Relaxed surfaces of Ti3TlN (Pm-3m)

Miller indices refer to the conventional cell with roughly a = 4.1 Å. A slab's termination, or an adsorbate's site, needn't be the most stable one. Unless it was free, the lattice is the bulk crystal's, which may come from another functional.

A (100) slab (4 N, 12 Ti and 4 Tl atoms), relaxed in LDA with the first 10 atoms held:
20
Lattice="4.1195 0 0 0 4.1195 0 0 0 29.1181" pbc="T T F"
Tl 0 0 11.469
Ti 2.06 2.06 11.469
Ti 2.06 0 13.529
Ti 0 2.06 13.529
N 2.06 2.06 13.529
Tl 0 0 15.589
Ti 2.06 2.06 15.589
Ti 2.06 0 17.649
Ti 0 2.06 17.649
N 2.06 2.06 17.649
Tl 0 0 7.237
Ti 2.06 2.06 7.408
Ti 2.06 0 9.426
Ti 0 2.06 9.426
N 2.06 2.06 9.406
Tl 0 0 19.686
Ti 2.06 2.06 19.703
Ti 2.06 0 21.635
Ti 0 2.06 21.635
N 2.06 2.06 21.885

A (111) slab (6 N, 18 Ti and 6 Tl atoms), relaxed in LDA with the first 10 atoms held:
30
Lattice="5.8258 0 0 2.9129 5.0453 0 0 0 27.7811" pbc="T T F"
N 2.913 1.682 12.107
Ti 1.456 0.841 13.296
Ti 4.369 0.841 13.296
Ti 2.913 3.364 13.296
Tl 5.826 3.364 13.296
N 0 0 14.485
Tl 2.913 1.682 15.674
Ti 5.826 1.682 15.674
Ti 4.369 4.204 15.674
Ti 7.282 4.204 15.674
N 0 0 7.73
Tl 2.913 1.682 8.383
Ti 5.826 1.717 8.49
Ti 4.4 4.187 8.49
Ti 7.251 4.187 8.49
N 5.826 3.364 9.702
Tl 0 0 10.899
Ti 2.913 0 10.917
Ti 1.456 2.523 10.917
Ti 4.37 2.523 10.917
N 5.826 3.364 16.858
Tl 0 0 18.053
Ti 4.381 2.529 18.056
Ti 7.27 2.529 18.056
Ti 5.826 5.032 18.056
N 2.913 1.682 19.216
Ti 1.483 0.856 20.34
Ti 4.342 0.856 20.34
Ti 2.913 3.332 20.34
Tl 5.826 3.364 20.787

A (110) slab (10 N, 30 Ti and 10 Tl atoms), relaxed in LDA:
50
Lattice="5.8258 0 0 0 8.2389 0 0 0 29.2645" pbc="T T F"
Ti 1.541 6.179 7.565
Ti 4.285 6.179 7.565
Tl 0 0.065 8.623
Tl 0 4.054 8.623
Ti 2.913 0.098 8.788
Ti 2.913 4.022 8.788
N 2.913 2.06 8.872
N 2.913 6.179 8.926
Ti 1.405 2.06 10.192
Ti 4.421 2.06 10.192
Ti 1.44 6.179 10.301
Ti 4.386 6.179 10.301
Ti 0 0 11.721
Tl 2.913 0.024 11.694
N 0 2.06 11.69
Ti 0 4.119 11.721
Tl 2.913 4.095 11.694
N 0 6.179 11.745
Ti 1.447 2.06 13.177
Ti 4.379 2.06 13.177
Ti 1.462 6.179 13.178
Ti 4.364 6.179 13.178
Tl 0 0 14.632
Ti 2.913 0 14.632
N 2.913 2.06 14.625
Tl 0 4.119 14.632
Ti 2.913 4.119 14.632
N 2.913 6.179 14.639
Ti 1.462 2.06 16.086
Ti 4.364 2.06 16.086
Ti 1.447 6.179 16.087
Ti 4.379 6.179 16.087
Ti 0 0 17.544
N 0 2.06 17.52
Ti 0 4.12 17.544
Tl 2.913 4.144 17.57
N 0 6.179 17.574
Tl 2.913 8.214 17.57
Ti 1.44 2.06 18.963
Ti 4.386 2.06 18.963
Ti 1.405 6.179 19.073
Ti 4.421 6.179 19.073
N 2.913 2.06 20.338
N 2.913 6.179 20.392
Ti 2.913 4.217 20.477
Ti 2.913 8.141 20.477
Tl 0 4.185 20.641
Tl 0 8.174 20.641
Ti 1.541 2.06 21.699
Ti 4.285 2.06 21.699

A (310) slab (16 N, 48 Ti and 16 Tl atoms), relaxed in LDA:
80
Lattice="8.2389 0 0 0 13.0269 0 0 0 25.1215" pbc="T T F"
Ti 2.06 0.413 7.51
Ti 6.179 7.082 7.626
N 2.06 11.609 7.909
Tl 4.128 5.238 7.954
Tl 8.23 5.238 7.954
N 6.179 11.574 8.036
Ti 4.181 11.689 8.169
Ti 8.177 11.689 8.169
Ti 6.179 3.313 8.726
Ti 2.06 3.43 8.684
Ti 6.179 9.758 8.745
Ti 2.06 9.802 8.777
Tl 4.125 1.379 9.095
Tl 8.233 1.379 9.095
N 2.06 7.841 9.245
Ti 0.04 7.85 9.297
Ti 4.079 7.85 9.297
N 6.179 7.816 9.396
Ti 2.06 5.909 9.871
Ti 2.06 12.359 9.93
Ti 6.179 12.471 9.898
Ti 6.179 5.885 10.065
Ti 0.003 3.904 10.632
Ti 4.117 3.904 10.632
N 6.179 3.917 10.612
N 2.06 3.957 10.6
Tl 4.134 10.399 10.669
Tl 8.224 10.399 10.669
Ti 6.179 1.942 11.198
Ti 2.06 1.981 11.225
Ti 2.06 8.439 11.303
Ti 6.179 8.46 11.338
Ti 4.123 0.035 11.815
Ti 8.236 0.035 11.815
N 2.06 0.016 11.855
Tl 0.023 6.528 11.918
Tl 4.096 6.528 11.918
N 6.179 13.015 11.878
Ti 2.06 11.083 12.535
Ti 6.179 4.542 12.56
Ti 2.06 4.577 12.562
Ti 6.179 11.063 12.586
Tl 4.142 2.591 13.203
Tl 8.216 2.591 13.203
N 2.06 9.131 13.243
Ti 0.003 9.084 13.307
Ti 4.116 9.084 13.307
N 6.179 9.103 13.267
Ti 2.06 0.659 13.784
Ti 6.179 0.68 13.819
Ti 6.179 7.138 13.897
Ti 2.06 7.177 13.924
N 2.06 5.202 14.51
Ti 4.122 5.215 14.489
N 6.179 5.162 14.521
Ti 8.236 5.215 14.489
Tl 0.015 11.746 14.453
Tl 4.105 11.746 14.453
Ti 2.06 3.234 15.057
Ti 2.06 9.675 15.223
Ti 6.179 9.787 15.191
Ti 6.179 3.21 15.25
N 2.06 1.303 15.726
Ti 4.16 1.269 15.824
Ti 8.199 1.269 15.824
N 6.179 1.277 15.876
Tl 0.005 7.74 16.026
Tl 4.114 7.74 16.026
Ti 6.179 12.344 16.345
Ti 6.179 5.689 16.438
Ti 2.06 5.806 16.396
Ti 2.06 12.388 16.376
Ti 0.062 10.457 16.952
Ti 4.058 10.457 16.952
N 2.06 10.572 17.086
Tl 0.008 3.88 17.168
Tl 4.111 3.88 17.168
N 6.179 10.537 17.213
Ti 2.06 2.037 17.495
Ti 6.179 8.705 17.611
